Relaxed surfaces of RbHfCuS2Se (Cmcm)

Miller indices refer to the conventional cell with roughly a = 3.8 Å, b = 14.8 Å, c = 10.0 Å. A slab's termination, or an adsorbate's site, needn't be the most stable one. Unless it was free, the lattice is the bulk crystal's, which may come from another functional.

A (130) slab (8 Cu, 8 Hf, 8 Rb, 16 S and 8 Se atoms), relaxed in r2SCAN with the first 20 atoms held:
48
Lattice="9.4392 0 0 0 10.0104 0 0 0 27.3702" pbc="T T F"
Se 1.828 7.508 11.556
S 5.122 5.556 11.666
S 5.122 9.46 11.666
Hf 2.655 0 12.175
Hf 2.655 5.005 12.175
S 0.189 0.551 12.685
S 0.189 4.454 12.685
Se 3.483 2.503 12.795
Rb 6.869 2.503 12.975
Cu 1.119 2.503 13.381
Cu 1.93 7.508 13.989
Rb 5.62 7.508 14.396
Se 9.006 7.508 14.575
S 2.86 5.556 14.686
S 2.86 9.46 14.686
Hf 0.394 0 15.195
Hf 0.394 5.005 15.195
S 7.367 0.551 15.704
S 7.367 4.454 15.704
Se 1.221 2.503 15.814
Rb 0.633 7.508 8.236
Se 4.038 7.508 8.435
Cu 6.397 7.508 8.448
S 7.294 5.518 8.664
S 7.294 9.498 8.664
Se 5.568 2.503 9.16
Hf 4.995 5.076 9.311
Hf 4.995 9.94 9.311
Rb 9.115 2.503 9.502
S 2.472 0.513 9.68
S 2.472 4.492 9.68
Cu 3.373 2.503 10.339
Cu 4.168 7.508 10.892
Rb 7.948 7.508 11.394
Rb 4.54 2.503 15.977
Cu 8.32 2.503 16.478
Cu 9.115 7.508 17.031
S 0.577 5.518 17.691
S 0.577 9.498 17.691
Rb 3.373 7.508 17.868
Hf 7.494 0.071 18.059
Hf 7.494 4.935 18.059
Se 6.92 7.508 18.211
S 5.194 0.512 18.706
S 5.194 4.493 18.706
Cu 6.092 2.503 18.922
Se 8.45 2.503 18.935
Rb 2.416 2.503 19.134

A (010) slab (4 Cu, 4 Hf, 4 Rb, 8 S and 4 Se atoms), relaxed in r2SCAN:
24
Lattice="3.7723 0 0 0 10.0104 0 0 0 30.8625" pbc="T T F"
Rb 0 7.508 8.321
S 1.886 5.568 9.994
S 1.886 9.448 9.994
Se 0 2.503 10.565
Cu 1.886 7.508 11.201
Hf 0 0.051 11.664
Hf 0 4.954 11.664
Cu 1.886 2.503 12.109
Se 0 7.508 12.706
S 1.886 0.569 13.317
S 1.886 4.436 13.317
Rb 0 2.503 15.361
Rb 1.886 7.508 15.501
S 0 5.574 17.546
S 0 9.442 17.546
Se 1.886 2.503 18.156
Cu 0 7.508 18.754
Hf 1.886 5.056 19.199
Hf 1.886 9.96 19.199
Cu 0 2.503 19.661
Se 1.886 7.508 20.297
S 0 0.562 20.868
S 0 4.443 20.868
Rb 1.886 2.503 22.542

A (011) slab (6 Cu, 6 Hf, 6 Rb, 12 S and 6 Se atoms), relaxed in r2SCAN:
36
Lattice="3.7723 0 0 0 18.1254 0 0 0 28.9773" pbc="T T F"
Cu 0 4.388 8.189
Se 1.886 5.692 8.473
S 0 2.319 8.951
S 1.886 10.908 9.841
Hf 1.886 3.556 10.132
Rb 0 7.807 10.304
S 1.886 14.214 10.29
Rb 0 17.105 10.439
Hf 0 12.534 10.493
S 0 4.615 11.628
Se 1.886 1.313 11.853
Cu 1.886 10.811 12.115
Cu 0 2.579 12.681
Se 0 12.148 13.013
S 1.886 8.778 13.09
S 0 17.186 14.014
Rb 1.886 5.136 14.256
Hf 1.886 0.77 14.489
Hf 0 9.833 14.489
Rb 1.886 14.529 14.722
S 0 2.479 14.963
S 1.886 10.887 15.887
Se 0 7.517 15.964
Cu 0 17.086 16.296
Cu 1.886 8.854 16.862
Se 1.886 0.227 17.124
S 0 15.05 17.349
Rb 0 2.56 18.538
Hf 0 7.131 18.484
S 1.886 5.451 18.687
Rb 0 11.858 18.674
Hf 1.886 16.109 18.845
S 1.886 8.757 19.137
S 0 17.346 20.027
Se 1.886 13.973 20.505
Cu 0 15.277 20.788

A (110) slab (6 Cu, 6 Hf, 6 Rb, 12 S and 6 Se atoms), relaxed in r2SCAN with the first 14 atoms held:
36
Lattice="7.787 0 0 0 10.0104 0 0 0 26.6345" pbc="T T F"
Cu 5.925 2.503 11.365
Cu 6.908 7.508 11.61
S 0.249 5.556 11.892
S 0.249 9.46 11.892
Rb 2.366 2.503 12.42
Se 4.957 7.508 13.067
Hf 5.96 0 13.317
Hf 5.96 5.005 13.317
Se 6.963 2.503 13.568
Rb 1.766 7.508 14.214
S 3.884 0.551 14.743
S 3.884 4.454 14.743
Cu 5.011 2.503 15.025
Cu 5.994 7.508 15.27
S 1.063 5.476 8.318
S 1.063 9.54 8.318
Rb 2.755 2.503 8.37
Cu 0.225 7.508 8.409
Se 7.178 2.503 9.212
Se 5.834 7.508 9.345
Hf 6.983 5.099 9.76
Hf 6.983 9.916 9.76
Rb 2.774 7.508 10.408
S 4.77 0.525 11.122
S 4.77 4.48 11.122
S 7.15 5.531 15.513
S 7.15 9.485 15.513
Rb 1.358 2.503 16.226
Hf 4.936 0.094 16.874
Hf 4.936 4.911 16.874
Se 6.086 2.503 17.29
Se 4.741 7.508 17.423
Cu 3.908 2.503 18.226
S 3.069 0.471 18.316
S 3.069 4.534 18.316
Rb 1.377 7.508 18.264

A (010) slab (8 Cu, 8 Hf, 8 Rb, 16 S and 8 Se atoms), relaxed in r2SCAN:
48
Lattice="7.5446 0 0 0 10.0104 0 0 0 31.1582" pbc="T T F"
Rb 7.496 2.503 8.377
Rb 1.931 7.508 8.42
S 0.005 5.534 10.11
S 3.776 5.556 10.149
S 0.005 9.481 10.11
S 3.776 9.459 10.149
Se 1.959 2.503 10.783
Se 5.576 2.503 10.81
Cu 3.814 7.508 11.307
Cu 7.498 7.508 11.253
Hf 1.899 0.009 11.816
Hf 1.899 4.996 11.816
Hf 5.652 5.013 11.795
Hf 5.652 10.002 11.795
Cu 0.007 2.503 12.263
Cu 3.752 2.503 12.406
Se 1.865 7.508 12.808
Se 5.679 7.508 12.84
S 3.777 0.524 13.5
S 7.544 0.56 13.457
S 7.544 4.445 13.457
S 3.777 4.481 13.5
Rb 1.874 2.503 15.507
Rb 5.671 2.503 15.521
Rb 3.76 7.508 15.637
Rb 0.013 7.508 15.651
S 5.654 5.53 17.658
S 1.887 5.565 17.701
S 1.887 9.451 17.701
S 5.654 9.486 17.658
Se 3.752 2.503 18.318
Se 0.021 2.503 18.351
Cu 5.679 7.508 18.753
Cu 1.879 7.508 18.895
Hf 7.532 5.014 19.342
Hf 7.532 10.001 19.342
Hf 3.779 0.008 19.363
Hf 3.779 4.997 19.363
Cu 1.932 2.503 19.905
Cu 5.616 2.503 19.851
Se 3.855 7.508 20.348
Se 7.471 7.508 20.375
S 1.881 0.529 21.049
S 5.655 0.551 21.01
S 1.881 4.476 21.049
S 5.655 4.454 21.01
Rb 7.5 2.503 22.738
Rb 1.935 7.508 22.781
